Relaxed structures from a DFT study of Mg on Ir's site at the 1/2⟨110⟩ 60° dislocation in Ir (Fm-3m)

They can include metastable forms and reference structures, such as a clean host or a free molecule. Learned potentials proposed many of the starting structures, and made any amorphous part.

The defect in the dipole's cell (Ir629Mg), relaxed in PBEsol with the first 429 atoms held:
630
Lattice="41.2196 0 -0.6772 1.2199 26.5685 0.7014 0 0 8.1259" pbc="T T T"
Ir 34.02 0.874 -0.262
Ir 29.19 1.041 -0.292
Ir 24.336 1.26 -0.314
Ir 38.848 0.854 -0.192
Ir 35.643 3.057 -0.193
Ir 30.854 3.17 -0.224
Ir 26.027 3.374 -0.24
Ir 32.51 5.323 -0.163
Ir 27.737 5.492 -0.171
Ir 22.82 5.698 -0.175
Ir 40.429 3.069 -0.131
Ir 37.247 5.254 -0.142
Ir 34.148 7.5 -0.118
Ir 38.822 7.468 -0.115
Ir 29.502 7.641 -0.119
Ir 24.94 7.872 -0.109
Ir 20.484 8.04 -0.073
Ir 35.735 9.694 -0.085
Ir 40.367 9.702 -0.11
Ir 31.114 9.81 -0.072
Ir 26.536 10.019 -0.053
Ir 37.292 11.902 -0.063
Ir 38.824 14.131 -0.053
Ir 40.341 16.377 -0.074
Ir 41.806 18.627 -0.056
Ir 16.011 7.983 0.024
Ir 32.693 11.983 -0.032
Ir 28.119 12.183 -0.007
Ir 34.266 14.157 0.003
Ir 29.71 14.351 0.036
Ir 35.823 16.353 0.028
Ir 31.289 16.51 0.081
Ir 37.31 18.581 0.092
Ir 32.864 18.65 0.14
Ir 28.342 18.902 0.157
Ir 35.217 20.875 0.216
Ir 30.177 21.048 0.21
Ir 11.497 7.925 0.259
Ir 40.238 20.882 0.269
Ir 36.831 23.016 0.337
Ir 31.897 23.159 0.285
Ir 27.056 23.379 0.269
Ir 28.732 25.497 0.338
Ir 8.376 9.992 0.387
Ir 5.27 12.09 0.448
Ir 6.76 14.384 0.36
Ir 3.665 16.476 0.445
Ir 38.463 25.213 0.425
Ir 33.594 25.281 0.363
Ir 2.274 7.549 0.544
Ir 6.922 7.704 0.468
Ir 3.773 9.811 0.503
Ir 2.172 14.21 0.516
Ir 41.779 23.073 0.463
Ir 2.463 0.949 0.604
Ir 3.997 3.19 0.607
Ir 0.762 5.301 0.563
Ir 5.506 5.436 0.586
Ir 0.671 11.952 0.553
Ir 7.292 1.122 0.678
Ir 8.803 3.365 0.669
Ir 10.305 5.602 0.677
Ir 13.699 3.519 0.879
Ir 21.9 1.357 1.022
Ir 18.641 3.585 1.041
Ir 36.431 0.846 1.119
Ir 31.609 0.943 1.074
Ir 26.766 1.15 1.052
Ir 33.252 3.097 1.143
Ir 28.447 3.265 1.122
Ir 23.597 3.489 1.104
Ir 15.245 5.711 1.092
Ir 38.034 3.048 1.187
Ir 34.88 5.274 1.2
Ir 39.614 5.263 1.228
Ir 30.131 5.398 1.186
Ir 25.317 5.599 1.183
Ir 20.22 5.746 1.175
Ir 36.484 7.469 1.239
Ir 41.159 7.496 1.235
Ir 31.819 7.558 1.235
Ir 27.206 7.746 1.238
Ir 18.258 8.008 1.315
Ir 22.705 7.995 1.259
Ir 33.421 9.737 1.276
Ir 38.051 9.682 1.26
Ir 28.818 9.905 1.289
Ir 24.265 10.141 1.319
Ir 34.992 11.925 1.309
Ir 39.591 11.913 1.266
Ir 30.401 12.073 1.334
Ir 36.546 14.123 1.334
Ir 41.104 14.159 1.255
Ir 38.084 16.353 1.338
Ir 3.972 20.985 1.343
Ir 2.131 25.277 1.271
Ir 25.842 12.299 1.363
Ir 31.987 14.239 1.375
Ir 27.432 14.466 1.405
Ir 33.558 16.403 1.414
Ir 39.549 18.618 1.397
Ir 5.482 23.209 1.39
Ir 6.988 25.452 1.382
Ir 13.752 7.978 1.495
Ir 29.015 16.632 1.451
Ir 35.088 18.574 1.476
Ir 30.62 18.785 1.506
Ir 32.638 20.94 1.566
Ir 37.769 20.859 1.583
Ir 27.77 21.151 1.564
Ir 29.471 23.274 1.63
Ir 9.222 7.81 1.74
Ir 10.664 10.097 1.656
Ir 7.565 12.187 1.735
Ir 5.95 16.577 1.71
Ir 39.316 23.04 1.737
Ir 34.341 23.053 1.656
Ir 36.027 25.218 1.743
Ir 31.159 25.386 1.703
Ir 26.309 25.604 1.682
Ir 6.079 9.893 1.807
Ir 4.466 14.286 1.794
Ir 40.907 25.24 1.843
Ir 0.049 0.886 1.904
Ir 1.602 3.119 1.934
Ir 3.131 5.362 1.928
Ir 4.603 7.618 1.871
Ir 1.461 9.747 1.895
Ir 2.972 12.011 1.86
Ir 1.386 16.41 1.887
Ir 2.84 18.652 1.851
Ir 4.875 1.031 1.997
Ir 6.399 3.274 1.99
Ir 7.892 5.521 1.958
Ir 11.224 3.461 2.081
Ir 16.165 3.555 2.34
Ir 12.782 5.647 2.277
Ir 34.02 0.874 2.447
Ir 29.19 1.041 2.416
Ir 24.336 1.26 2.395
Ir 21.138 3.581 2.435
Ir 1.477 20.935 2.418
Ir 38.848 0.854 2.517
Ir 35.643 3.057 2.515
Ir 30.854 3.17 2.485
Ir 26.027 3.374 2.469
Ir 32.51 5.323 2.546
Ir 27.737 5.492 2.538
Ir 17.706 5.741 2.507
Ir 22.82 5.698 2.534
Ir 40.429 3.069 2.577
Ir 37.247 5.254 2.567
Ir 34.148 7.5 2.59
Ir 38.822 7.468 2.594
Ir 29.502 7.641 2.589
Ir 24.94 7.872 2.6
Ir 20.484 8.04 2.636
Ir 35.735 9.694 2.624
Ir 40.367 9.702 2.598
Ir 31.114 9.81 2.636
Ir 37.292 11.902 2.645
Ir 40.341 16.377 2.635
Ir 16.011 7.983 2.732
Ir 26.536 10.019 2.656
Ir 32.693 11.983 2.677
Ir 28.119 12.183 2.702
Ir 38.824 14.131 2.655
Ir 34.266 14.157 2.712
Ir 29.71 14.351 2.745
Ir 35.823 16.353 2.737
Ir 41.806 18.627 2.653
Ir 3.046 23.114 2.665
Ir 4.559 25.355 2.693
Ir 31.289 16.51 2.79
Ir 37.31 18.581 2.8
Ir 32.864 18.65 2.849
Ir 28.342 18.902 2.866
Ir 35.217 20.875 2.925
Ir 30.177 21.048 2.919
Ir 11.497 7.925 2.968
Ir 40.238 20.882 2.977
Ir 36.831 23.016 3.045
Ir 31.897 23.159 2.993
Ir 27.056 23.379 2.977
Ir 28.732 25.497 3.046
Ir 8.376 9.992 3.096
Ir 6.76 14.384 3.069
Ir 5.106 18.754 3.079
Ir 38.463 25.213 3.134
Ir 33.594 25.281 3.072
Ir 6.922 7.704 3.177
Ir 3.773 9.811 3.212
Ir 5.27 12.09 3.156
Ir 2.172 14.21 3.225
Ir 3.665 16.476 3.154
Ir 41.779 23.073 3.171
Ir 2.463 0.949 3.312
Ir 3.997 3.19 3.316
Ir 0.762 5.301 3.272
Ir 5.506 5.436 3.295
Ir 2.274 7.549 3.253
Ir 0.671 11.952 3.262
Ir 7.292 1.122 3.386
Ir 8.803 3.365 3.377
Ir 10.305 5.602 3.386
Ir 13.699 3.519 3.587
Ir 21.9 1.357 3.731
Ir 18.641 3.585 3.749
Ir 36.431 0.846 3.828
Ir 31.609 0.943 3.783
Ir 26.766 1.15 3.761
Ir 28.447 3.265 3.831
Ir 23.597 3.489 3.813
Ir 15.245 5.711 3.801
Ir 38.034 3.048 3.895
Ir 33.252 3.097 3.852
Ir 34.88 5.274 3.908
Ir 39.614 5.263 3.937
Ir 30.131 5.398 3.894
Ir 25.317 5.599 3.892
Ir 20.22 5.746 3.883
Ir 36.484 7.469 3.947
Ir 41.159 7.496 3.944
Ir 31.819 7.558 3.943
Ir 27.206 7.746 3.947
Ir 18.258 8.008 4.023
Ir 22.705 7.995 3.968
Ir 33.421 9.737 3.985
Ir 38.051 9.682 3.968
Ir 28.818 9.905 3.998
Ir 24.265 10.141 4.028
Ir 34.992 11.925 4.018
Ir 39.591 11.913 3.974
Ir 30.401 12.073 4.043
Ir 36.546 14.123 4.043
Ir 41.104 14.159 3.963
Ir 38.084 16.353 4.047
Ir 2.131 25.277 3.98
Ir 25.842 12.299 4.071
Ir 31.987 14.239 4.084
Ir 27.432 14.466 4.114
Ir 33.558 16.403 4.122
Ir 39.549 18.618 4.106
Ir 3.972 20.985 4.051
Ir 5.482 23.209 4.098
Ir 6.988 25.452 4.091
Ir 13.752 7.978 4.203
Ir 29.015 16.632 4.16
Ir 35.088 18.574 4.184
Ir 30.62 18.785 4.215
Ir 32.638 20.94 4.275
Ir 37.769 20.859 4.292
Ir 27.77 21.151 4.273
Ir 29.471 23.274 4.339
Ir 9.222 7.81 4.449
Ir 10.664 10.097 4.365
Ir 7.565 12.187 4.444
Ir 5.95 16.577 4.419
Ir 39.316 23.04 4.446
Ir 34.341 23.053 4.365
Ir 31.159 25.386 4.411
Ir 26.309 25.604 4.39
Ir 6.079 9.893 4.516
Ir 4.466 14.286 4.503
Ir 36.027 25.218 4.452
Ir 0.049 0.886 4.613
Ir 1.602 3.119 4.642
Ir 3.131 5.362 4.637
Ir 4.603 7.618 4.579
Ir 1.461 9.747 4.604
Ir 2.972 12.011 4.569
Ir 1.386 16.41 4.595
Ir 2.84 18.652 4.56
Ir 40.907 25.24 4.552
Ir 4.875 1.031 4.705
Ir 6.399 3.274 4.699
Ir 7.892 5.521 4.667
Ir 11.224 3.461 4.79
Ir 16.165 3.555 5.048
Ir 12.782 5.647 4.985
Ir 29.19 1.041 5.125
Ir 24.336 1.26 5.103
Ir 21.138 3.581 5.144
Ir 1.477 20.935 5.127
Ir 34.02 0.874 5.156
Ir 38.848 0.854 5.226
Ir 35.643 3.057 5.224
Ir 30.854 3.17 5.194
Ir 26.027 3.374 5.178
Ir 27.737 5.492 5.246
Ir 17.706 5.741 5.216
Ir 22.82 5.698 5.243
Ir 40.429 3.069 5.286
Ir 32.51 5.323 5.254
Ir 37.247 5.254 5.275
Ir 34.148 7.5 5.299
Ir 38.822 7.468 5.302
Ir 29.502 7.641 5.298
Ir 24.94 7.872 5.308
Ir 20.484 8.04 5.344
Ir 35.735 9.694 5.333
Ir 40.367 9.702 5.307
Ir 31.114 9.81 5.345
Ir 40.341 16.377 5.343
Ir 16.011 7.983 5.441
Ir 26.536 10.019 5.365
Ir 37.292 11.902 5.354
Ir 32.693 11.983 5.385
Ir 28.119 12.183 5.411
Ir 38.824 14.131 5.364
Ir 34.266 14.157 5.42
Ir 35.823 16.353 5.446
Ir 41.806 18.627 5.361
Ir 3.046 23.114 5.374
Ir 4.559 25.355 5.402
Ir 29.71 14.351 5.454
Ir 31.289 16.51 5.499
Ir 37.31 18.581 5.509
Ir 32.864 18.65 5.557
Ir 28.342 18.902 5.574
Ir 35.217 20.875 5.634
Ir 30.177 21.048 5.628
Ir 11.497 7.925 5.676
Ir 40.238 20.882 5.686
Ir 31.897 23.159 5.702
Ir 27.056 23.379 5.686
Ir 8.376 9.992 5.804
Ir 6.76 14.384 5.778
Ir 5.106 18.754 5.788
Ir 36.831 23.016 5.754
Ir 38.463 25.213 5.842
Ir 33.594 25.281 5.78
Ir 28.732 25.497 5.755
Ir 6.922 7.704 5.885
Ir 3.773 9.811 5.921
Ir 5.27 12.09 5.865
Ir 2.172 14.21 5.933
Ir 3.665 16.476 5.862
Ir 41.779 23.073 5.88
Ir 2.463 0.949 6.021
Ir 3.997 3.19 6.024
Ir 0.762 5.301 5.981
Ir 5.506 5.436 6.003
Ir 2.274 7.549 5.961
Ir 0.671 11.952 5.971
Ir 7.292 1.122 6.095
Ir 8.803 3.365 6.086
Ir 10.305 5.602 6.094
Ir 13.699 3.519 6.296
Ir 21.9 1.357 6.439
Ir 36.431 0.846 6.537
Ir 31.609 0.943 6.492
Ir 26.766 1.15 6.47
Ir 28.447 3.265 6.539
Ir 23.597 3.489 6.521
Ir 18.641 3.585 6.458
Ir 15.245 5.711 6.509
Ir 38.034 3.048 6.604
Ir 33.252 3.097 6.561
Ir 34.88 5.274 6.617
Ir 39.614 5.263 6.645
Ir 30.131 5.398 6.603
Ir 25.317 5.599 6.6
Ir 20.22 5.746 6.592
Ir 36.484 7.469 6.656
Ir 41.159 7.496 6.652
Ir 31.819 7.558 6.652
Ir 27.206 7.746 6.655
Ir 18.258 8.008 6.732
Ir 22.705 7.995 6.677
Ir 33.421 9.737 6.694
Ir 38.051 9.682 6.677
Ir 28.818 9.905 6.707
Ir 24.265 10.141 6.737
Ir 34.992 11.925 6.726
Ir 39.591 11.913 6.683
Ir 41.104 14.159 6.672
Ir 2.131 25.277 6.689
Ir 30.401 12.073 6.752
Ir 25.842 12.299 6.78
Ir 36.546 14.123 6.752
Ir 31.987 14.239 6.792
Ir 27.432 14.466 6.823
Ir 33.558 16.403 6.831
Ir 38.084 16.353 6.755
Ir 39.549 18.618 6.814
Ir 3.972 20.985 6.76
Ir 5.482 23.209 6.807
Ir 6.988 25.452 6.799
Ir 13.752 7.978 6.912
Ir 29.015 16.632 6.869
Ir 35.088 18.574 6.893
Ir 30.62 18.785 6.923
Ir 32.638 20.94 6.983
Ir 37.769 20.859 7.001
Ir 27.77 21.151 6.981
Ir 29.471 23.274 7.048
Ir 10.664 10.097 7.074
Ir 5.95 16.577 7.128
Ir 34.341 23.053 7.074
Ir 31.159 25.386 7.12
Ir 26.309 25.604 7.099
Ir 9.222 7.81 7.158
Ir 6.079 9.893 7.224
Ir 7.565 12.187 7.153
Ir 4.466 14.286 7.211
Ir 39.316 23.04 7.155
Ir 36.027 25.218 7.16
Ir 0.049 0.886 7.322
Ir 3.131 5.362 7.346
Ir 4.603 7.618 7.288
Ir 1.461 9.747 7.313
Ir 2.972 12.011 7.277
Ir 1.386 16.41 7.304
Ir 2.84 18.652 7.269
Ir 40.907 25.24 7.261
Ir 4.875 1.031 7.414
Ir 1.602 3.119 7.351
Ir 6.399 3.274 7.407
Ir 7.892 5.521 7.376
Ir 11.224 3.461 7.498
Ir 12.782 5.647 7.694
Ir 16.165 3.555 7.757
Ir 1.477 20.935 7.836
Ir 21.138 3.581 7.852
Ir 17.706 5.741 7.925
Ir 3.046 23.114 8.083
Ir 4.559 25.355 8.11
Ir 5.106 18.754 8.497
Ir 21.997 10.23 -0.011
Ir 23.564 12.403 0.024
Ir 17.475 10.244 0.074
Ir 19.002 12.496 0.07
Ir 25.146 14.57 0.064
Ir 15.953 14.685 0.139
Ir 20.555 14.695 0.09
Ir 26.727 16.74 0.108
Ir 22.119 16.885 0.119
Ir 12.945 10.177 0.213
Ir 14.444 12.432 0.158
Ir 11.351 14.57 0.23
Ir 23.704 19.074 0.159
Ir 25.384 21.24 0.206
Ir 9.858 12.287 0.304
Ir 23.893 25.695 0.314
Ir 12.145 1.304 0.774
Ir 17.029 1.387 0.949
Ir 19.733 10.259 1.377
Ir 21.285 12.467 1.398
Ir 22.851 14.649 1.431
Ir 15.215 10.218 1.49
Ir 16.724 12.463 1.462
Ir 13.652 14.637 1.535
Ir 18.255 14.693 1.46
Ir 24.428 16.826 1.469
Ir 15.177 16.903 1.522
Ir 19.8 16.923 1.479
Ir 12.027 19.035 1.533
Ir 26.036 19 1.512
Ir 16.707 19.13 1.51
Ir 21.394 19.121 1.507
Ir 8.787 21.142 1.482
Ir 13.541 21.283 1.503
Ir 18.263 21.341 1.54
Ir 10.291 23.388 1.457
Ir 15.074 23.533 1.511
Ir 11.819 25.63 1.455
Ir 12.153 12.371 1.579
Ir 9.053 14.483 1.645
Ir 10.544 16.765 1.585
Ir 7.398 18.868 1.625
Ir 23.01 21.308 1.555
Ir 24.653 23.468 1.613
Ir 19.866 23.556 1.58
Ir 16.654 25.746 1.566
Ir 21.483 25.749 1.647
Ir 9.719 1.218 2.072
Ir 14.584 1.354 2.225
Ir 19.47 1.398 2.348
Ir 21.997 10.23 2.698
Ir 23.564 12.403 2.733
Ir 17.474 10.245 2.783
Ir 19.005 12.48 2.779
Ir 25.146 14.57 2.772
Ir 15.953 14.682 2.848
Ir 20.549 14.697 2.8
Ir 26.727 16.741 2.816
Ir 17.489 16.907 2.843
Ir 22.116 16.891 2.829
Ir 6.396 21.055 2.808
Ir 11.168 21.219 2.849
Ir 7.888 23.301 2.781
Ir 12.689 23.463 2.838
Ir 9.407 25.544 2.773
Ir 12.945 10.177 2.922
Ir 14.444 12.428 2.865
Ir 11.348 14.569 2.938
Ir 12.856 16.84 2.897
Ir 9.707 18.96 2.924
Ir 14.36 19.092 2.87
Ir 19.058 19.142 2.858
Ir 23.719 19.074 2.868
Ir 25.382 21.241 2.915
Ir 15.901 21.346 2.866
Ir 20.638 21.343 2.9
Ir 17.474 23.554 2.905
Ir 14.231 25.705 2.858
Ir 9.858 12.286 3.013
Ir 8.243 16.679 2.994
Ir 22.261 23.53 2.952
Ir 23.893 25.696 3.022
Ir 19.069 25.765 2.969
Ir 12.146 1.304 3.485
Ir 17.028 1.386 3.657
Ir 19.733 10.258 4.088
Ir 21.284 12.469 4.106
Ir 22.851 14.649 4.139
Ir 15.216 10.218 4.199
Ir 16.726 12.469 4.17
Ir 13.645 14.623 4.243
Ir 18.25 14.704 4.174
Ir 24.427 16.827 4.177
Ir 15.162 16.875 4.221
Ir 19.79 16.931 4.191
Ir 12.038 19.034 4.243
Ir 26.037 19.001 4.222
Mg 16.71 19.136 4.217
Ir 21.382 19.123 4.22
Ir 8.79 21.141 4.19
Ir 13.551 21.277 4.214
Ir 18.285 21.369 4.24
Ir 10.291 23.388 4.165
Ir 15.082 23.524 4.223
Ir 11.82 25.629 4.164
Ir 12.156 12.377 4.287
Ir 10.547 16.769 4.292
Ir 7.398 18.868 4.335
Ir 23.005 21.306 4.263
Ir 24.653 23.468 4.322
Ir 19.879 23.57 4.29
Ir 16.652 25.742 4.274
Ir 9.054 14.483 4.354
Ir 21.478 25.745 4.355
Ir 9.719 1.218 4.78
Ir 14.584 1.354 4.934
Ir 19.469 1.398 5.056
Ir 21.997 10.23 5.406
Ir 23.564 12.403 5.441
Ir 17.474 10.245 5.491
Ir 19.005 12.48 5.485
Ir 25.146 14.57 5.481
Ir 20.549 14.697 5.508
Ir 26.727 16.74 5.525
Ir 22.115 16.89 5.537
Ir 6.396 21.055 5.516
Ir 7.888 23.301 5.489
Ir 12.689 23.463 5.546
Ir 9.407 25.544 5.481
Ir 12.945 10.177 5.63
Ir 14.444 12.428 5.577
Ir 11.349 14.569 5.649
Ir 15.953 14.682 5.556
Ir 12.856 16.84 5.604
Ir 17.488 16.909 5.557
Ir 9.707 18.959 5.631
Ir 14.359 19.092 5.584
Ir 19.057 19.143 5.575
Ir 23.719 19.074 5.575
Ir 11.168 21.219 5.558
Ir 25.382 21.241 5.624
Ir 15.9 21.348 5.584
Ir 20.638 21.343 5.607
Ir 17.474 23.554 5.612
Ir 14.231 25.704 5.565
Ir 9.858 12.286 5.722
Ir 8.243 16.679 5.703
Ir 22.261 23.53 5.664
Ir 23.894 25.696 5.731
Ir 19.07 25.765 5.68
Ir 12.147 1.304 6.194
Ir 17.028 1.387 6.366
Ir 19.732 10.26 6.798
Ir 21.285 12.467 6.814
Ir 22.851 14.65 6.846
Ir 15.215 10.218 6.908
Ir 16.725 12.462 6.879
Ir 13.652 14.637 6.949
Ir 18.253 14.693 6.884
Ir 24.429 16.826 6.885
Ir 15.178 16.903 6.92
Ir 19.799 16.924 6.901
Ir 26.036 19 6.932
Ir 16.707 19.131 6.926
Ir 21.393 19.122 6.93
Ir 8.787 21.143 6.898
Ir 13.541 21.283 6.925
Ir 18.263 21.341 6.938
Ir 10.291 23.388 6.873
Ir 15.075 23.533 6.934
Ir 11.819 25.63 6.871
Ir 12.153 12.371 6.997
Ir 10.544 16.765 7.001
Ir 7.399 18.868 7.045
Ir 12.026 19.035 6.956
Ir 23.01 21.309 6.971
Ir 24.653 23.468 7.03
Ir 19.866 23.556 6.996
Ir 16.654 25.746 6.982
Ir 9.054 14.483 7.063
Ir 21.483 25.749 7.066
Ir 9.719 1.217 7.489
Ir 14.581 1.355 7.642
Ir 19.469 1.398 7.765
Ir 6.396 21.055 8.225
Ir 7.887 23.302 8.198
Ir 9.406 25.544 8.19
Ir 12.859 16.841 8.313
Ir 17.487 16.923 8.265
Ir 9.722 18.96 8.339
Ir 14.373 19.096 8.289
Ir 19.043 19.14 8.281
Ir 11.163 21.224 8.266
Ir 15.903 21.33 8.288
Ir 20.636 21.342 8.316
Ir 12.682 23.465 8.255
Ir 17.474 23.551 8.322
Ir 14.239 25.69 8.276
Ir 8.242 16.68 8.411
Ir 22.257 23.529 8.371
Ir 19.069 25.761 8.387

The defect in the perfect supercell (Ir242Mg), relaxed in PBEsol with the first 42 atoms held:
243
Lattice="21.1117 0 1.3543 11.7287 19.9043 1.3543 0 0 8.1259" pbc="T T T"
Ir 7.037 6.635 1.354
Ir 8.601 8.846 1.354
Ir 7.819 4.423 2.709
Ir 9.383 6.635 2.709
Ir 6.255 8.846 2.709
Ir 10.947 8.846 2.709
Ir 25.021 8.846 2.709
Ir 17.202 11.058 2.709
Ir 21.894 11.058 2.709
Ir 18.766 13.27 2.709
Ir 20.33 15.481 2.709
Ir 7.037 6.635 4.063
Ir 8.601 8.846 4.063
Ir 19.548 11.058 4.063
Ir 24.239 11.058 4.063
Ir 21.112 13.27 4.063
Ir 7.819 4.423 5.417
Ir 9.383 6.635 5.417
Ir 6.255 8.846 5.417
Ir 10.947 8.846 5.417
Ir 25.021 8.846 5.417
Ir 17.202 11.058 5.417
Ir 21.894 11.058 5.417
Ir 18.766 13.27 5.417
Ir 20.33 15.481 5.417
Ir 7.037 6.635 6.772
Ir 8.601 8.846 6.772
Ir 19.548 11.058 6.772
Ir 24.239 11.058 6.772
Ir 21.112 13.27 6.772
Ir 7.819 4.423 8.126
Ir 9.383 6.635 8.126
Ir 6.255 8.846 8.126
Ir 10.947 8.846 8.126
Ir 25.021 8.846 8.126
Ir 17.202 11.058 8.126
Ir 21.894 11.058 8.126
Ir 18.766 13.27 8.126
Ir 20.33 15.481 8.126
Ir 19.548 11.058 9.48
Ir 24.239 11.058 9.48
Ir 21.112 13.27 9.48
Ir 0.015 0.001 0.004
Ir 2.358 0 1.358
Ir 7.036 0 1.355
Ir 11.724 -0.001 1.354
Ir 16.404 -0.001 1.358
Ir 3.912 2.215 1.353
Ir 8.601 2.211 1.354
Ir 13.295 2.21 1.354
Ir 17.979 2.224 1.359
Ir 5.475 4.424 1.354
Ir 10.165 4.423 1.355
Ir 14.858 4.422 1.354
Ir 11.729 6.634 1.355
Ir 16.419 6.639 1.353
Ir 13.294 8.845 1.354
Ir 10.165 11.057 1.355
Ir 14.855 11.06 1.354
Ir 11.73 13.265 1.354
Ir 13.291 15.482 1.354
Ir -0.003 -0.002 2.71
Ir 4.68 0.001 2.709
Ir 9.383 -0.001 2.71
Ir 14.063 0 2.712
Ir 18.768 0 2.704
Ir 1.561 2.21 2.708
Ir 6.257 2.212 2.708
Ir 10.945 2.212 2.709
Ir 15.641 2.208 2.711
Ir 20.322 2.199 2.698
Ir 3.127 4.423 2.709
Ir 12.51 4.423 2.708
Ir 17.197 4.435 2.712
Ir 21.893 4.422 2.708
Ir 4.692 6.635 2.709
Ir 14.074 6.636 2.708
Ir 18.767 6.638 2.708
Ir 23.458 6.635 2.709
Ir 15.638 8.846 2.71
Ir 20.33 8.847 2.709
Ir 7.818 11.056 2.709
Ir 12.511 11.058 2.71
Ir 26.584 11.057 2.708
Ir 9.381 13.265 2.708
Ir 14.075 13.268 2.709
Ir 23.457 13.269 2.709
Ir 28.149 13.266 2.71
Ir 10.951 15.47 2.712
Ir 15.638 15.482 2.708
Ir 25.018 15.48 2.71
Ir 29.713 15.481 2.709
Ir 12.508 17.694 2.712
Ir 17.204 17.692 2.709
Ir 21.893 17.692 2.71
Ir 26.585 17.693 2.708
Ir 31.28 17.679 2.713
Ir 2.358 0 4.06
Ir 7.038 0.001 4.062
Ir 11.74 0 4.062
Ir 16.423 0.001 4.062
Ir 3.913 2.214 4.063
Ir 8.601 2.212 4.063
Ir 13.29 2.216 4.062
Ir 17.983 2.208 4.063
Ir 5.474 4.423 4.063
Ir 10.165 4.424 4.063
Ir 14.851 4.424 4.063
Ir 19.547 4.42 4.062
Ir 11.728 6.636 4.063
Ir 16.424 6.624 4.063
Ir 21.111 6.634 4.063
Ir 13.292 8.847 4.063
Ir 17.983 8.848 4.063
Ir 22.676 8.847 4.063
Ir 10.166 11.056 4.063
Ir 14.857 11.057 4.063
Ir 11.725 13.28 4.063
Ir 16.421 13.268 4.063
Ir 25.803 13.268 4.065
Ir 13.298 15.48 4.064
Ir 17.984 15.48 4.063
Ir 22.675 15.481 4.063
Ir 27.368 15.482 4.062
Ir 14.859 17.688 4.064
Ir 19.547 17.692 4.063
Ir 24.237 17.69 4.063
Ir 28.939 17.704 4.054
Ir 0.016 0 5.414
Ir 4.696 0.001 5.418
Ir 9.384 0 5.417
Ir 14.062 0 5.414
Ir 18.764 -0.001 5.422
Ir 1.564 2.211 5.418
Ir 6.256 2.212 5.417
Ir 10.945 2.212 5.417
Ir 15.642 2.21 5.415
Ir 20.322 2.199 5.426
Ir 3.131 4.424 5.416
Ir 12.511 4.422 5.418
Ir 17.198 4.434 5.414
Ir 21.893 4.422 5.419
Ir 4.692 6.636 5.417
Ir 14.074 6.636 5.418
Ir 18.768 6.638 5.418
Ir 23.457 6.636 5.416
Ir 15.638 8.846 5.416
Ir 20.331 8.848 5.417
Ir 7.819 11.057 5.417
Ir 12.511 11.058 5.417
Ir 26.584 11.057 5.418
Ir 9.382 13.266 5.419
Ir 14.076 13.268 5.418
Ir 23.457 13.269 5.417
Ir 28.15 13.27 5.418
Ir 10.952 15.469 5.414
Ir 15.639 15.481 5.419
Ir 25.022 15.482 5.418
Ir 29.714 15.484 5.418
Ir 12.508 17.695 5.415
Ir 17.204 17.692 5.418
Ir 21.892 17.693 5.418
Ir 26.588 17.694 5.418
Ir 31.277 17.696 5.417
Ir 2.347 0.001 6.772
Ir 7.036 0 6.772
Ir 11.725 -0.001 6.773
Ir 16.405 -0.002 6.767
Ir 3.908 2.212 6.772
Ir 8.601 2.211 6.771
Ir 13.295 2.21 6.771
Ir 17.98 2.225 6.767
Ir 5.474 4.424 6.771
Ir 10.164 4.423 6.771
Ir 14.858 4.422 6.772
Ir 19.548 4.423 6.772
Ir 11.729 6.634 6.771
Ir 16.419 6.639 6.772
Ir 21.111 6.638 6.77
Ir 13.294 8.844 6.773
Ir 17.984 8.847 6.771
Ir 22.677 8.847 6.772
Ir 10.164 11.057 6.772
Ir 14.856 11.06 6.773
Ir 11.73 13.265 6.773
Ir 16.42 13.27 6.771
Ir 25.803 13.269 6.771
Ir 13.291 15.482 6.772
Ir 17.984 15.481 6.771
Ir 22.674 15.48 6.772
Ir 27.368 15.482 6.773
Ir 14.854 17.694 6.773
Ir 19.548 17.693 6.772
Ir 24.237 17.69 6.773
Ir 28.939 17.705 6.783
Ir 4.695 0.001 8.125
Ir 9.384 0 8.126
Ir 14.073 -0.001 8.126
Mg 18.766 0 8.126
Ir 1.564 2.212 8.125
Ir 6.256 2.212 8.125
Ir 10.948 2.212 8.126
Ir 15.651 2.203 8.125
Ir 20.34 2.226 8.124
Ir 3.131 4.424 8.127
Ir 12.511 4.423 8.126
Ir 17.204 4.424 8.126
Ir 21.902 4.436 8.126
Ir 4.692 6.636 8.126
Ir 14.074 6.634 8.126
Ir 18.766 6.633 8.126
Ir 23.454 6.63 8.125
Ir 15.639 8.847 8.126
Ir 20.33 8.847 8.126
Ir 7.819 11.057 8.127
Ir 12.511 11.057 8.126
Ir 26.586 11.059 8.126
Ir 9.383 13.27 8.126
Ir 14.075 13.271 8.127
Ir 23.457 13.268 8.127
Ir 28.149 13.266 8.125
Ir 10.945 15.48 8.126
Ir 15.638 15.481 8.127
Ir 25.018 15.48 8.125
Ir 29.713 15.481 8.127
Ir 12.499 17.7 8.127
Ir 17.201 17.692 8.126
Ir 21.893 17.692 8.127
Ir 26.585 17.692 8.128
Ir 31.282 17.68 8.122
Ir 19.548 4.423 9.479
Ir 21.111 6.638 9.481
Ir 17.985 8.847 9.48
Ir 22.674 8.845 9.48
Ir 16.42 13.27 9.481
Ir 25.806 13.274 9.481
Ir 17.985 15.482 9.481
Ir 22.675 15.48 9.481
Ir 27.358 15.468 9.481
Ir 14.854 17.694 9.481
Ir 19.548 17.694 9.481
Ir 24.241 17.692 9.481
Ir 28.921 17.678 9.482
